Relaxed point defects in KMg4P3 (R-3m)

Each is one defect in a periodic cell, named by the atoms that it adds and removes. Nearby atoms may have rearranged, and its site needn't be the most stable one. Unless it was free, the lattice is the bulk crystal's, which may come from another functional.

One P vacancy (K7Mg28P20, charge -1), relaxed in r2SCAN:
55
Lattice="-10.6968 -3.7055 0 -8.5574 7.411 0 -2.1394 -1.2352 -11.7313" pbc="T T T"
P -17.135 2.491 -11.727
Mg -10.924 -3.874 -10.758
Mg -8.526 -0.063 -10.697
Mg -17.157 0.036 -10.703
Mg -12.865 0.01 -10.717
Mg -4.159 0.082 -10.675
Mg -14.937 3.726 -10.724
Mg -10.506 3.805 -10.727
Mg -10.719 -1.263 -8.778
Mg -17.126 2.497 -8.765
Mg -12.81 2.494 -8.762
Mg -14.993 -1.181 -8.698
Mg -6.401 -1.228 -8.72
Mg -8.534 2.428 -8.714
Mg -10.754 6.181 -8.512
P -10.739 -3.724 -8.26
P -17.137 0.025 -8.216
P -12.829 0.024 -8.242
P -8.575 -0.034 -8.219
P -4.309 0.047 -8.167
P -14.968 3.711 -8.239
P -10.678 3.707 -8.23
K -8.529 -2.457 -5.913
K -12.861 -2.408 -5.86
K -14.959 1.245 -5.896
K -10.695 1.236 -5.869
K -8.529 4.883 -5.878
K -6.433 1.227 -5.841
K -12.863 4.93 -5.825
P -17.082 2.426 -3.57
P -10.712 -1.234 -3.506
P -6.424 -1.239 -3.498
P -8.561 2.449 -3.496
P -4.254 2.448 -3.519
P -12.815 2.506 -3.518
P -10.653 6.196 -3.477
Mg -10.638 -3.709 -3.223
Mg -12.857 0.044 -3.023
Mg -8.581 -0.021 -2.976
Mg -4.266 -0.024 -2.973
Mg -14.989 3.7 -3.019
Mg -10.671 3.735 -2.961
Mg -6.398 3.654 -3.039
Mg -17.228 2.391 -1.061
Mg -10.884 -1.331 -1.01
Mg -6.454 -1.254 -1.013
Mg -4.233 2.436 -1.033
Mg -12.864 2.535 -1.04
Mg -8.525 2.463 -1.021
Mg -10.471 6.343 -0.979
P -8.622 -0.082 0
P -4.255 -0.019 -0.009
P -12.908 0.141 -0.002
P -6.344 3.567 -0.003
P -10.63 3.79 -0.007

One P vacancy (K7Mg28P20, charge -3, atomic moments summing to 0.5 μB), relaxed in r2SCAN:
55
Lattice="-10.6968 -3.7055 0 -8.5574 7.411 0 -2.1394 -1.2352 -11.7313" pbc="T T T"
P -10.743 -1.253 -11.728
P -17.064 2.491 -11.729
Mg -12.864 -0.047 -10.768
Mg -17.157 0.055 -10.76
Mg -14.903 3.732 -10.768
Mg -11.029 -3.948 -10.705
Mg -4.028 -0.114 -10.674
Mg -8.567 -0.028 -10.737
Mg -10.598 4.077 -10.693
Mg -10.708 -1.27 -8.791
Mg -15.005 -1.226 -8.778
Mg -6.409 -1.214 -8.769
Mg -17.108 2.514 -8.794
Mg -12.786 2.474 -8.81
Mg -8.56 2.466 -8.783
Mg -10.72 6.183 -8.512
P -17.129 0.029 -8.258
P -12.844 0 -8.271
P -14.943 3.718 -8.267
P -10.688 -3.703 -8.17
P -8.573 -0.005 -8.243
P -10.684 3.687 -8.163
P -4.316 0.036 -8.14
K -12.871 -2.41 -5.859
K -8.514 -2.442 -5.902
K -14.948 1.228 -5.903
K -10.695 1.237 -5.87
K -8.516 4.884 -5.877
K -6.445 1.245 -5.836
K -12.879 4.914 -5.835
P -10.706 -1.213 -3.573
P -17.076 2.436 -3.594
P -10.702 6.177 -3.567
P -6.449 -1.245 -3.471
P -4.261 2.443 -3.481
P -12.818 2.478 -3.496
P -8.547 2.473 -3.466
Mg -10.671 -3.71 -3.214
Mg -12.831 0.008 -2.958
Mg -14.982 3.687 -2.969
Mg -6.384 3.697 -2.959
Mg -8.604 0 -2.926
Mg -4.285 -0.042 -2.946
Mg -10.682 3.742 -2.949
Mg -17.349 2.578 -1.06
Mg -10.794 -1.587 -1.043
Mg -6.49 -1.261 -0.968
Mg -4.23 2.415 -0.977
Mg -12.822 2.5 -1.002
Mg -8.526 2.523 -0.969
Mg -10.378 6.412 -1.032
P -4.327 -0.021 -0.009
P -12.893 0.063 -0.002
P -6.355 3.644 -0.006
P -10.648 3.727 -0.009

One P vacancy (K7Mg28P20, charge -2, atomic moments summing to 0.2 μB), relaxed in r2SCAN:
55
Lattice="-10.6968 -3.7055 0 -8.5574 7.411 0 -2.1394 -1.2352 -11.7313" pbc="T T T"
P -10.734 -1.239 -11.721
Mg -10.617 3.984 -10.783
Mg -10.877 -3.878 -10.745
Mg -4.174 -0.079 -10.694
Mg -17.132 0.044 -10.732
Mg -12.866 -0.031 -10.744
Mg -8.58 -0.022 -10.713
Mg -14.924 3.725 -10.739
Mg -10.714 -1.252 -8.779
Mg -17.102 2.5 -8.756
Mg -12.796 2.489 -8.806
Mg -8.56 2.475 -8.787
Mg -14.997 -1.213 -8.747
Mg -6.434 -1.22 -8.733
Mg -10.731 6.221 -8.536
P -12.841 0.017 -8.253
P -10.687 3.738 -8.261
P -10.702 -3.703 -8.217
P -17.131 0.024 -8.238
P -8.585 0.009 -8.223
P -4.321 0.037 -8.167
P -14.952 3.716 -8.242
K -8.536 -2.448 -5.89
K -14.948 1.228 -5.889
K -10.697 1.237 -5.867
K -8.529 4.874 -5.887
K -12.865 -2.399 -5.845
K -6.449 1.245 -5.844
K -12.863 4.922 -5.843
P -17.076 2.436 -3.565
P -10.709 -1.264 -3.472
P -6.444 -1.244 -3.491
P -4.265 2.449 -3.494
P -12.811 2.465 -3.512
P -8.554 2.457 -3.479
P -10.694 6.176 -3.516
Mg -10.665 -3.747 -3.191
Mg -4.295 -0.027 -2.977
Mg -14.963 3.693 -3.001
Mg -10.681 3.724 -2.955
Mg -6.398 3.686 -2.985
Mg -12.836 -0.002 -2.948
Mg -8.6 -0.015 -2.926
Mg -10.779 -1.501 -0.95
Mg -6.473 -1.253 -0.994
Mg -4.262 2.428 -1
Mg -17.216 2.549 -1.039
Mg -12.815 2.496 -1.021
Mg -8.53 2.506 -0.988
Mg -10.526 6.346 -0.988
P -4.356 -0.015 -0.001
P -12.89 0.053 -0.001
P -14.901 3.722 0
P -10.663 3.713 -0.011
P -6.365 3.655 -0.002

One P vacancy (K16Mg64P47, charge +3), relaxed in r2SCAN:
127
Lattice="8.5574 -4.9406 -11.7313 0 9.8813 -11.7313 8.5574 4.9406 11.7313" pbc="T T T"
Mg 8.555 4.944 -20.397
P 8.551 2.476 -19.921
P 6.418 6.182 -19.922
P 10.693 6.177 -19.923
Mg 8.558 1.936 -14.533
Mg 5.948 6.445 -14.533
Mg 11.158 6.45 -14.532
Mg 8.555 -2.48 -12.812
Mg 6.257 1.187 -12.778
Mg 10.856 1.175 -12.777
Mg 4.138 4.838 -12.778
Mg 12.957 4.833 -12.776
Mg 2.122 8.655 -12.812
Mg 14.982 8.657 -12.812
Mg 6.446 8.811 -12.776
Mg 10.669 8.823 -12.778
Mg 8.555 4.945 -12.444
P 8.556 2.478 -11.884
P 6.415 6.178 -11.885
P 10.692 6.179 -11.882
Mg 8.557 -0.024 -10.702
Mg 6.329 3.664 -10.686
Mg 10.779 3.656 -10.684
Mg 4.25 7.427 -10.701
Mg 12.859 7.43 -10.699
Mg 8.562 7.513 -10.684
Mg 6.41 -1.223 -8.675
Mg 10.705 -1.227 -8.676
Mg 2.134 6.167 -8.673
Mg 14.97 6.168 -8.671
Mg 4.286 9.887 -8.673
Mg 12.826 9.892 -8.673
Mg 4.251 2.461 -8.637
Mg 8.556 2.49 -8.63
Mg 12.86 2.457 -8.634
Mg 6.428 6.173 -8.631
Mg 10.683 6.172 -8.627
Mg 8.557 9.914 -8.635
P 4.276 0 -8.179
P 8.558 0.021 -8.246
P 12.836 -0.004 -8.178
P 2.13 3.71 -8.178
P 6.407 3.706 -8.243
P 10.703 3.704 -8.241
P 14.977 3.711 -8.178
P 4.287 7.405 -8.246
P 8.555 7.424 -8.242
P 12.818 7.409 -8.243
P 6.411 11.121 -8.178
P 10.699 11.125 -8.177
K 8.558 -2.346 -5.961
K 2.232 8.589 -5.957
K 14.869 8.598 -5.957
K 6.411 1.26 -5.896
K 10.702 1.261 -5.896
K 4.29 4.924 -5.896
K 8.555 4.943 -5.875
K 12.819 4.928 -5.893
K 6.434 8.644 -5.894
K 10.669 8.647 -5.895
P 4.287 2.474 -3.551
P 8.556 2.491 -3.554
P 12.828 2.481 -3.551
P 6.431 6.166 -3.553
P 10.677 6.17 -3.554
P 8.55 9.873 -3.55
P 6.448 -1.197 -3.543
P 10.665 -1.19 -3.543
P 2.189 6.18 -3.543
P 14.925 6.191 -3.544
P 4.29 9.836 -3.543
P 12.81 9.84 -3.543
Mg 4.253 0.018 -3.088
Mg 12.858 0.024 -3.095
Mg 8.554 0.066 -3.064
Mg 2.142 3.675 -3.093
Mg 6.415 3.706 -3.089
Mg 10.696 3.709 -3.091
Mg 14.97 3.684 -3.089
Mg 4.33 7.381 -3.065
Mg 8.552 7.414 -3.09
Mg 12.777 7.385 -3.065
Mg 6.437 11.129 -3.087
Mg 10.66 11.131 -3.093
Mg 4.288 2.477 -1.081
Mg 8.557 2.526 -1.081
Mg 12.825 2.481 -1.082
Mg 6.46 6.151 -1.08
Mg 10.648 6.154 -1.081
Mg 8.55 9.871 -1.081
P 4.28 0.012 -0.007
P 12.831 0.017 0
P 17.111 0.003 -0.004
P 8.556 0.062 0.008
P 2.151 3.704 -0.004
P 6.423 3.71 -0.009
P 10.689 3.714 -0.008
P 14.963 3.709 -0.006
P 4.327 7.382 0.009
P 8.553 7.406 -0.008
P 12.78 7.388 0.008
P 6.42 11.11 -0.008
P 10.681 11.11 -0.003
Mg 2.135 1.234 1.072
Mg 14.977 1.239 1.073
Mg 6.408 1.294 1.1
Mg 10.705 1.3 1.101
Mg 4.326 4.904 1.101
Mg 8.556 4.943 1.099
Mg 12.789 4.909 1.099
Mg 6.469 8.627 1.1
Mg 10.636 8.627 1.1
Mg 8.551 12.358 1.072
Mg 6.426 3.711 3.128
Mg 10.688 3.715 3.128
Mg 8.554 7.404 3.128
P 8.555 4.944 3.559
K 4.278 2.476 5.821
K 12.83 2.478 5.82
K 8.554 9.879 5.821
K 8.554 2.476 5.862
K 6.419 6.177 5.862
K 10.692 6.177 5.861
P 6.406 3.701 8.186
P 10.703 3.703 8.186
P 8.555 7.424 8.186
Mg 8.553 4.944 8.638

One P vacancy (K16Mg64P47, charge +1), relaxed in r2SCAN:
127
Lattice="8.5574 -4.9406 -11.7313 0 9.8813 -11.7313 8.5574 4.9406 11.7313" pbc="T T T"
Mg 8.559 4.942 -20.412
P 8.556 2.475 -19.931
P 6.422 6.178 -19.93
P 10.696 6.176 -19.931
K 8.557 0.011 -17.601
K 12.828 7.405 -17.602
Mg 8.558 2.452 -14.65
Mg 6.398 6.191 -14.651
Mg 10.707 6.181 -14.659
Mg 8.557 -2.471 -12.814
Mg 6.383 1.226 -12.788
Mg 10.728 1.222 -12.788
Mg 4.25 4.923 -12.791
Mg 8.56 4.943 -12.849
Mg 12.859 4.92 -12.789
Mg 2.139 8.648 -12.816
Mg 14.977 8.646 -12.814
Mg 6.425 8.683 -12.791
Mg 10.693 8.677 -12.789
P 8.557 2.472 -11.775
P 6.42 6.177 -11.78
P 10.698 6.177 -11.768
Mg 8.558 -0.007 -10.679
Mg 6.418 3.708 -10.678
Mg 10.698 3.705 -10.676
Mg 4.273 7.417 -10.682
Mg 8.559 7.414 -10.677
Mg 12.845 7.417 -10.676
Mg 6.412 -1.228 -8.675
Mg 10.704 -1.23 -8.674
Mg 4.274 2.472 -8.667
Mg 8.557 2.475 -8.654
Mg 12.839 2.468 -8.664
Mg 2.139 6.17 -8.674
Mg 6.421 6.177 -8.652
Mg 10.696 6.176 -8.656
Mg 14.975 6.168 -8.671
Mg 4.287 9.887 -8.674
Mg 8.559 9.887 -8.665
Mg 12.831 9.888 -8.672
P 4.279 0.004 -8.199
P 8.558 0.006 -8.214
P 12.835 0 -8.196
P 2.138 3.709 -8.198
P 6.417 3.709 -8.216
P 10.696 3.708 -8.214
P 14.974 3.707 -8.196
P 4.281 7.412 -8.216
P 8.557 7.413 -8.215
P 12.834 7.413 -8.211
P 6.418 11.118 -8.197
P 10.698 11.119 -8.198
K 4.289 -2.471 -5.87
K 8.558 -2.388 -5.933
K 6.415 1.244 -5.877
K 10.699 1.245 -5.875
K 4.281 4.936 -5.874
K 8.557 4.943 -5.868
K 12.829 4.938 -5.875
K 2.204 8.606 -5.929
K 6.424 8.645 -5.874
K 10.688 8.647 -5.875
K 14.91 8.612 -5.929
P 6.451 -1.273 -3.535
P 10.665 -1.277 -3.535
P 4.278 2.467 -3.546
P 8.557 2.47 -3.543
P 12.839 2.47 -3.546
P 2.12 6.221 -3.533
P 6.416 6.176 -3.543
P 10.697 6.179 -3.543
P 14.994 6.227 -3.534
P 4.228 9.874 -3.534
P 8.557 9.885 -3.546
P 12.887 9.878 -3.534
Mg 4.284 -0.011 -3.091
Mg 8.559 0.011 -3.07
Mg 12.833 -0.012 -3.087
Mg 2.134 3.715 -3.088
Mg 6.416 3.705 -3.083
Mg 10.697 3.707 -3.084
Mg 14.984 3.718 -3.087
Mg 4.284 7.407 -3.069
Mg 8.555 7.415 -3.084
Mg 12.825 7.411 -3.069
Mg 6.404 11.115 -3.088
Mg 10.708 11.118 -3.091
Mg 4.281 2.472 -1.08
Mg 8.559 2.483 -1.075
Mg 12.833 2.473 -1.079
Mg 6.426 6.171 -1.075
Mg 10.686 6.173 -1.075
Mg 8.556 9.879 -1.081
P 4.283 0.004 -0.009
P 8.559 0.008 -0.006
P 12.835 0.004 -0.009
P 2.143 3.707 -0.008
P 6.42 3.707 -0.008
P 10.696 3.709 -0.008
P 14.971 3.708 -0.009
P 4.284 7.407 -0.004
P 8.556 7.41 -0.008
P 12.829 7.412 -0.005
P 6.418 11.113 -0.009
P 10.695 11.115 -0.009
Mg 2.139 1.235 1.059
Mg 14.978 1.234 1.06
Mg 6.422 1.251 1.07
Mg 10.697 1.251 1.069
Mg 4.293 4.935 1.071
Mg 8.558 4.942 1.073
Mg 12.822 4.938 1.069
Mg 6.429 8.638 1.071
Mg 10.684 8.64 1.069
Mg 8.557 12.354 1.059
Mg 6.422 3.708 3.082
Mg 10.695 3.71 3.081
Mg 8.557 7.41 3.082
P 8.557 4.943 3.537
K 8.557 2.473 5.858
K 6.42 6.176 5.859
K 10.695 6.177 5.858
P 6.413 3.7 8.184
P 10.701 3.703 8.182
P 8.558 7.418 8.184
Mg 8.556 4.941 8.637
P 8.558 4.941 11.721

One P vacancy (K16Mg64P47, charge +2, atomic moments summing to 0.2 μB), relaxed in r2SCAN:
127
Lattice="8.5574 -4.9406 -11.7313 0 9.8813 -11.7313 8.5574 4.9406 11.7313" pbc="T T T"
Mg 8.555 4.942 -20.406
P 8.552 2.473 -19.925
P 6.417 6.179 -19.924
P 10.693 6.176 -19.925
Mg 8.556 2.192 -14.586
Mg 6.166 6.32 -14.587
Mg 10.93 6.314 -14.588
Mg 8.554 -2.477 -12.813
Mg 6.313 1.201 -12.781
Mg 10.795 1.193 -12.781
Mg 4.188 4.877 -12.781
Mg 12.912 4.873 -12.781
Mg 14.978 8.649 -12.814
Mg 2.13 8.65 -12.815
Mg 6.434 8.753 -12.782
Mg 10.68 8.754 -12.781
Mg 8.556 4.941 -12.747
P 8.554 2.477 -11.838
P 6.42 6.174 -11.842
P 10.69 6.174 -11.835
Mg 8.555 -0.018 -10.693
Mg 6.391 3.695 -10.69
Mg 10.718 3.691 -10.688
Mg 4.259 7.422 -10.696
Mg 8.557 7.441 -10.69
Mg 12.852 7.422 -10.692
Mg 6.407 -1.226 -8.675
Mg 10.704 -1.229 -8.674
Mg 4.265 2.468 -8.662
Mg 12.844 2.464 -8.66
Mg 2.135 6.166 -8.675
Mg 14.972 6.165 -8.672
Mg 4.286 9.888 -8.674
Mg 8.556 9.896 -8.661
Mg 12.825 9.89 -8.673
Mg 8.555 2.48 -8.645
Mg 6.422 6.175 -8.645
Mg 10.689 6.174 -8.646
P 4.275 0.004 -8.188
P 8.556 0.014 -8.232
P 12.835 0 -8.186
P 2.134 3.707 -8.187
P 6.416 3.709 -8.234
P 10.693 3.708 -8.232
P 14.972 3.706 -8.187
P 4.284 7.406 -8.234
P 8.554 7.412 -8.234
P 12.823 7.409 -8.231
P 6.416 11.118 -8.186
P 10.694 11.121 -8.187
K 8.556 -2.373 -5.942
K 6.406 1.256 -5.884
K 10.705 1.256 -5.881
K 4.286 4.923 -5.881
K 8.555 4.943 -5.861
K 12.822 4.926 -5.881
K 2.216 8.597 -5.94
K 6.433 8.646 -5.881
K 10.67 8.648 -5.882
K 14.89 8.603 -5.941
P 6.448 -1.232 -3.537
P 10.663 -1.233 -3.536
P 4.278 2.468 -3.548
P 8.555 2.481 -3.546
P 12.835 2.473 -3.548
P 2.155 6.197 -3.536
P 6.423 6.17 -3.545
P 10.684 6.173 -3.546
P 14.955 6.206 -3.536
P 4.259 9.852 -3.536
P 8.552 9.882 -3.548
P 12.844 9.857 -3.536
Mg 4.264 0.002 -3.09
Mg 8.556 0.041 -3.069
Mg 12.846 0.005 -3.09
Mg 2.134 3.691 -3.089
Mg 6.412 3.703 -3.086
Mg 10.696 3.706 -3.088
Mg 14.977 3.697 -3.088
Mg 4.308 7.39 -3.07
Mg 8.552 7.416 -3.087
Mg 12.796 7.395 -3.069
Mg 6.419 11.123 -3.089
Mg 10.68 11.126 -3.091
Mg 4.284 2.474 -1.081
Mg 8.556 2.5 -1.076
Mg 12.827 2.477 -1.08
Mg 6.439 6.161 -1.075
Mg 10.667 6.164 -1.076
Mg 8.551 9.873 -1.081
P 4.28 0.009 -0.007
P 8.555 0.03 0.004
P 12.831 0.01 -0.005
P 2.146 3.704 -0.005
P 6.421 3.708 -0.008
P 10.69 3.711 -0.008
P 14.964 3.707 -0.006
P 4.299 7.396 0.005
P 8.553 7.406 -0.007
P 12.807 7.401 0.004
P 6.418 11.109 -0.007
P 10.686 11.111 -0.006
Mg 2.134 1.233 1.066
Mg 14.977 1.235 1.067
Mg 6.413 1.273 1.086
Mg 10.699 1.274 1.085
Mg 4.308 4.918 1.087
Mg 8.555 4.941 1.086
Mg 12.804 4.922 1.085
Mg 6.447 8.631 1.086
Mg 10.658 8.633 1.085
Mg 8.552 12.356 1.066
Mg 6.422 3.709 3.103
Mg 10.689 3.712 3.1
Mg 8.554 7.405 3.101
P 8.554 4.942 3.549
K 4.278 2.471 5.845
K 12.831 2.476 5.845
K 8.552 9.878 5.846
K 8.553 2.474 5.858
K 6.418 6.176 5.859
K 10.691 6.175 5.858
P 6.41 3.701 8.184
P 10.698 3.703 8.183
P 8.554 7.416 8.184
Mg 8.553 4.941 8.636
P 8.554 4.941 11.722
